Relaxed point defects in In6MoO12 (R-3)

Each is one defect in a periodic cell, named by the atoms that it adds and removes. Nearby atoms may have rearranged, and its site needn't be the most stable one. Unless it was free, the lattice is the bulk crystal's, which may come from another functional.

Ni in place of one In atom (In23Mo4NiO48, charge -1, atomic moments summing to 1.9 μB), loosely relaxed in r2SCAN:
76
Lattice="-4.7544 -8.2349 0 4.7544 -8.2349 0 0 -5.49 11.9321" pbc="T T T"
Mo -4.732 -8.215 0.021
In 0.865 -13.027 0.193
In -2.188 -10.705 0.162
In 1.402 -9.198 0.19
O -1.133 -12.618 0.548
O -0.836 -9.18 0.534
O 1.964 -11.158 0.564
O -4.082 -9.705 1.028
O 0.883 -15.164 1.109
O 3.159 -8.061 1.095
O -0.873 -6.818 1.888
O 1.591 -5.632 1.891
O -0.703 -4.026 1.94
O 0.819 -12.786 2.445
O -1.982 -10.793 2.4
O 1.139 -9.319 2.438
In -1.427 -12.761 2.798
In 2.185 -11.252 2.814
In -0.867 -8.946 2.821
Mo -0.034 -5.524 2.969
In -3.885 -10.312 3.178
In 2.555 -7.939 3.209
In 1.228 -14.676 3.281
O 3.637 -9.87 3.514
O -2.795 -8.38 3.506
O -0.929 -14.595 3.689
O 0.697 -6.886 4.045
O -1.607 -5.397 4.043
O 0.976 -4.165 3.987
O -0.888 -11.975 4.77
O 1.661 -11.148 4.932
O -0.583 -9.304 4.973
O -3.855 -10.073 5.432
O 2.777 -8.117 5.419
O 1.047 -14.86 5.466
Ni -0.896 -14.733 5.789
In 3.42 -10.049 5.768
In -2.526 -8.492 5.757
Mo -0.008 -11.001 5.992
In -3.384 -12.039 6.118
In 0.837 -7.601 6.129
In 2.485 -13.448 6.171
O -2.643 -13.956 6.443
O 3.924 -11.975 6.506
O -1.156 -7.069 6.549
O -1.569 -10.851 7.045
O 0.96 -9.635 7.033
O 0.694 -12.388 7.054
O -0.637 -15.126 7.758
O -0.9 -17.826 7.888
O 1.643 -16.669 7.922
O 2.765 -13.546 8.433
O -3.593 -12.127 8.362
O 0.836 -7.263 8.401
In -2.497 -14.026 8.666
In 3.928 -11.654 8.758
In -1.328 -7.247 8.776
Mo 0.005 -16.447 8.878
In -2.251 -10.685 9.146
In 1.35 -9.189 9.131
In 0.895 -12.993 9.164
O -1.123 -12.656 9.479
O 2.007 -11.124 9.509
O -0.855 -9.181 9.516
O 0.64 -17.993 9.999
O -1.638 -16.28 9.96
O 0.874 -15.163 9.995
O -3.192 -13.837 10.853
O 4.065 -12.284 10.872
O -1.026 -6.804 10.924
O 0.868 -12.786 11.373
O -1.983 -10.842 11.393
O 1.131 -9.335 11.384
In -1.323 -12.779 11.706
In 2.22 -11.252 11.737
In -0.867 -8.907 11.752

Ni in place of one In atom (In23Mo4NiO48, charge +1), loosely relaxed in r2SCAN:
76
Lattice="-4.7544 -8.2349 0 4.7544 -8.2349 0 0 -5.49 11.9321" pbc="T T T"
Mo -4.737 -8.247 0.004
In -2.202 -10.694 0.144
In 1.391 -9.2 0.171
In 0.859 -13.098 0.28
O -1.132 -12.585 0.535
O -0.843 -9.189 0.521
O 1.96 -11.167 0.563
O -4.13 -9.71 1.048
O 3.153 -8.031 1.075
O 0.883 -15.188 1.151
O -0.824 -6.815 1.875
O 1.654 -5.692 1.947
O -0.716 -4.043 1.977
O -2.024 -10.772 2.405
O 1.123 -9.295 2.423
O 0.782 -12.795 2.49
In -1.469 -12.739 2.796
In 2.148 -11.209 2.802
In -0.889 -8.952 2.799
Mo -0.079 -5.537 2.999
In 2.512 -7.852 3.139
In -3.931 -10.296 3.197
In 1.187 -14.701 3.286
O 3.58 -9.794 3.572
O -2.788 -8.375 3.563
O -0.967 -14.552 3.875
O 0.952 -4.171 3.992
O 0.715 -6.899 4.077
O -1.625 -5.508 4.072
O -0.926 -11.974 4.779
O 1.687 -11.264 4.915
O -0.512 -9.328 4.964
O -3.873 -10.094 5.444
O 0.912 -14.909 5.513
O 2.908 -7.993 5.496
Ni -0.906 -14.723 5.849
In 3.357 -10.061 5.809
In -2.533 -8.541 5.775
Mo -0.019 -10.993 5.944
In -3.411 -12.053 6.098
In 0.799 -7.609 6.118
In 2.437 -13.427 6.164
O -2.573 -13.994 6.377
O 3.928 -11.996 6.511
O -1.212 -7.071 6.494
O 1.2 -9.608 6.924
O 0.69 -12.338 7.056
O -1.486 -10.731 7.066
O -0.651 -14.991 7.649
O -0.794 -17.828 7.875
O 1.632 -16.618 7.903
O -3.547 -12.144 8.318
O 0.797 -7.255 8.34
O 2.748 -13.566 8.405
In -2.431 -14.125 8.695
In 3.929 -11.762 8.742
In -1.343 -7.255 8.748
Mo 0.078 -16.576 8.96
In 0.884 -12.993 9.149
In 1.344 -9.2 9.086
In -2.165 -10.767 9.152
O -1.13 -12.666 9.494
O 2.041 -11.122 9.489
O -0.863 -9.181 9.506
O -1.656 -16.213 9.84
O 0.816 -15.12 9.927
O 0.683 -17.888 10.066
O 3.704 -14.998 10.91
O -3.193 -13.874 10.863
O 4.148 -12.213 10.88
O 0.877 -12.783 11.359
O -2.008 -10.849 11.387
O 1.131 -9.317 11.358
In -1.311 -12.782 11.706
In 2.236 -11.258 11.745
In -0.874 -8.924 11.753

Ni in place of one In atom (In23Mo4NiO48, charge +3), loosely relaxed in r2SCAN:
76
Lattice="-4.7544 -8.2349 0 4.7544 -8.2349 0 0 -5.49 11.9321" pbc="T T T"
Mo 4.665 -8.254 0.105
In -2.281 -10.581 0.217
In 1.312 -9.253 0.235
In 0.933 -13.118 0.284
O -1.086 -12.553 0.488
O 2.031 -11.176 0.513
O -0.808 -9.204 0.62
O 0.911 -15.187 1.123
O 3.142 -8.086 1.135
O 0.539 -1.51 1.146
O -0.661 -4.078 1.917
O -0.917 -6.807 1.973
O 1.628 -5.606 1.955
O 1.15 -9.421 2.449
O 0.869 -12.804 2.456
O -2.029 -10.801 2.495
In -1.324 -12.717 2.704
In 2.226 -11.271 2.764
In -0.816 -8.889 2.86
Mo 0.004 -5.444 2.976
In 1.39 -14.713 3.227
In -3.917 -10.247 3.249
In 2.508 -7.98 3.216
O -0.868 -14.639 3.537
O 3.554 -9.902 3.628
O -2.723 -8.402 3.644
O 0.68 -7.11 4.018
O -1.584 -5.423 4.078
O 0.885 -4.26 4.148
O 1.62 -11.36 4.927
O -0.814 -12.496 4.954
O -0.587 -9.625 4.955
O 0.887 -14.725 5.427
Ni -0.943 -14.394 5.364
O -3.99 -10.023 5.435
O 3.046 -7.873 5.444
In -2.523 -8.647 5.838
Mo 0.062 -11.129 5.893
In 3.354 -9.957 5.862
O -2.645 -13.909 6.139
In 2.511 -13.475 6.129
In 0.836 -7.646 6.065
In -3.463 -11.878 6.236
O -1.206 -7.171 6.468
O 3.864 -11.922 6.57
O 1.281 -9.599 6.841
O -1.7 -10.694 6.958
O -1.567 -14.05 7.078
O 0.576 -12.148 7.281
O -0.794 -17.794 7.944
O 1.461 -16.406 7.869
O 0.819 -7.232 8.248
O 2.698 -13.592 8.354
O -3.563 -12.239 8.403
In -1.318 -7.261 8.708
In 3.914 -11.803 8.763
In 1.396 -9.196 9.005
Mo 0.141 -16.686 9.105
In -2.614 -14.141 9.093
In -2.006 -10.891 9.092
In 0.931 -13 9.292
O -0.818 -9.197 9.401
O 2.071 -11.114 9.532
O -1.099 -12.772 9.587
O -1.615 -16.107 9.702
O 0.804 -15.149 9.985
O 0.798 -18.006 10.071
O -0.918 -6.771 10.844
O 4.182 -12.302 10.884
O -3.064 -14.033 11.119
O 1.184 -9.241 11.298
O -1.931 -10.846 11.354
O 0.934 -12.785 11.455
In 2.22 -11.168 11.738
In -0.836 -8.92 11.662
In -1.315 -12.775 11.829

Ni in place of one In atom (In23Mo4NiO48, atomic moments summing to 1 μB), loosely relaxed in r2SCAN:
76
Lattice="-4.7544 -8.2349 0 4.7544 -8.2349 0 0 -5.49 11.9321" pbc="T T T"
Mo -4.736 -8.225 0.014
In -2.194 -10.684 0.142
In 0.852 -13.056 0.232
In 1.395 -9.196 0.188
O -1.134 -12.581 0.533
O -0.835 -9.176 0.527
O 1.964 -11.161 0.57
O -4.099 -9.712 1.022
O 0.882 -15.17 1.138
O 3.171 -8.054 1.105
O -0.841 -6.811 1.877
O 1.671 -5.704 1.946
O -0.685 -4.051 1.937
O -1.997 -10.775 2.397
O 1.14 -9.305 2.439
O 0.792 -12.793 2.473
In -1.458 -12.746 2.812
In 2.157 -11.232 2.819
In -0.866 -8.954 2.817
Mo -0.067 -5.526 2.989
In -3.9 -10.305 3.173
In 2.537 -7.889 3.198
In 1.209 -14.69 3.283
O 3.622 -9.856 3.511
O -2.78 -8.372 3.53
O -0.945 -14.555 3.866
O 0.976 -4.173 3.978
O 0.682 -6.888 4.062
O -1.63 -5.442 4.05
O -0.913 -11.936 4.769
O 1.689 -11.212 4.947
O -0.534 -9.295 4.978
O -3.846 -10.091 5.423
O 2.782 -8.119 5.426
O 0.983 -14.89 5.49
Ni -0.871 -14.743 5.828
In 3.424 -10.062 5.765
In -2.516 -8.524 5.755
Mo -0.011 -11.001 5.997
In -3.378 -12.054 6.109
In 0.817 -7.623 6.119
In 2.462 -13.427 6.168
O -2.579 -13.978 6.406
O 3.943 -11.992 6.502
O -1.186 -7.059 6.514
O 0.666 -12.406 7.047
O -1.559 -10.813 7.048
O 0.995 -9.651 7.023
O -0.646 -15.082 7.674
O -0.865 -17.839 7.886
O 1.634 -16.629 7.887
O 2.755 -13.546 8.421
O -3.572 -12.14 8.353
O 0.812 -7.262 8.363
In -2.459 -14.086 8.672
In 3.924 -11.704 8.743
In -1.333 -7.242 8.753
Mo 0.045 -16.501 8.894
In 1.345 -9.189 9.123
In 0.891 -12.991 9.169
In -2.212 -10.732 9.153
O -1.128 -12.664 9.484
O 2.017 -11.122 9.505
O -0.874 -9.174 9.511
O -1.655 -16.215 9.885
O 0.665 -17.904 10.006
O 0.846 -15.142 9.958
O 3.71 -15.003 10.912
O -3.193 -13.849 10.865
O 4.112 -12.228 10.885
O 0.876 -12.783 11.373
O -2.011 -10.844 11.387
O 1.128 -9.322 11.374
In -1.321 -12.778 11.701
In -0.874 -8.905 11.745
In 2.226 -11.25 11.756

Ni in place of one In atom (In23Mo4NiO48, charge +2, atomic moments summing to 0.9 μB), loosely relaxed in r2SCAN:
76
Lattice="-4.7544 -8.2349 0 4.7544 -8.2349 0 0 -5.49 11.9321" pbc="T T T"
Mo -4.749 -8.25 0.023
In -2.208 -10.696 0.198
In 1.404 -9.224 0.17
In 0.87 -13.111 0.335
O -0.856 -9.178 0.52
O -1.132 -12.583 0.579
O 1.974 -11.196 0.554
O 0.929 -15.192 1.146
O -4.113 -9.708 1.065
O 3.173 -8.024 1.087
O -0.875 -6.764 1.846
O 1.626 -5.705 1.974
O -0.701 -4.039 1.957
O 1.142 -9.357 2.366
O 0.784 -12.791 2.527
O -2.011 -10.769 2.45
In 2.138 -11.22 2.839
In -0.839 -8.878 2.774
In -1.474 -12.71 2.882
Mo -0.07 -5.488 2.937
In -3.911 -10.261 3.21
In 2.48 -7.903 3.152
In 1.234 -14.698 3.259
O 3.582 -9.816 3.568
O -2.718 -8.355 3.613
O -0.99 -14.59 3.736
O 0.603 -7.155 3.997
O 1.024 -4.216 4.004
O -1.538 -5.47 4.088
O -0.541 -9.893 4.702
O 1.752 -11.362 4.978
O -0.813 -12.56 5.153
O 0.903 -14.769 5.428
O -3.909 -10.062 5.427
O 2.968 -7.934 5.523
Ni -0.966 -14.442 5.663
In 3.354 -10.018 5.799
In -2.735 -8.431 5.817
Mo -0.01 -11.024 6.005
In 2.453 -13.356 6.143
In -3.425 -11.986 6.126
In 0.842 -7.515 6.087
O -2.696 -13.937 6.316
O -1.229 -7.16 6.447
O 3.948 -11.932 6.577
O 1.074 -9.585 6.866
O -1.54 -10.717 7.029
O 0.769 -12.301 7.18
O -0.695 -14.741 7.455
O -0.873 -17.69 7.873
O 1.581 -16.598 7.944
O 0.808 -7.25 8.302
O 2.791 -13.585 8.401
O -3.533 -12.103 8.359
In -2.501 -14.07 8.724
In -1.324 -7.269 8.722
In 3.943 -11.778 8.773
Mo 0.074 -16.63 9.062
In -2.093 -10.792 9.147
In 1.377 -9.177 9.064
In 0.947 -12.976 9.207
O -1.101 -12.694 9.494
O 2.079 -11.085 9.502
O -0.826 -9.187 9.47
O -1.658 -16.108 9.794
O 0.789 -15.112 9.909
O 0.616 -17.941 10.114
O 3.695 -15.015 10.91
O -3.224 -13.864 10.858
O 4.134 -12.215 10.907
O 0.905 -12.788 11.381
O -2.01 -10.842 11.36
O 1.149 -9.3 11.353
In -1.323 -12.783 11.693
In -0.868 -8.914 11.714
In 2.254 -11.247 11.765
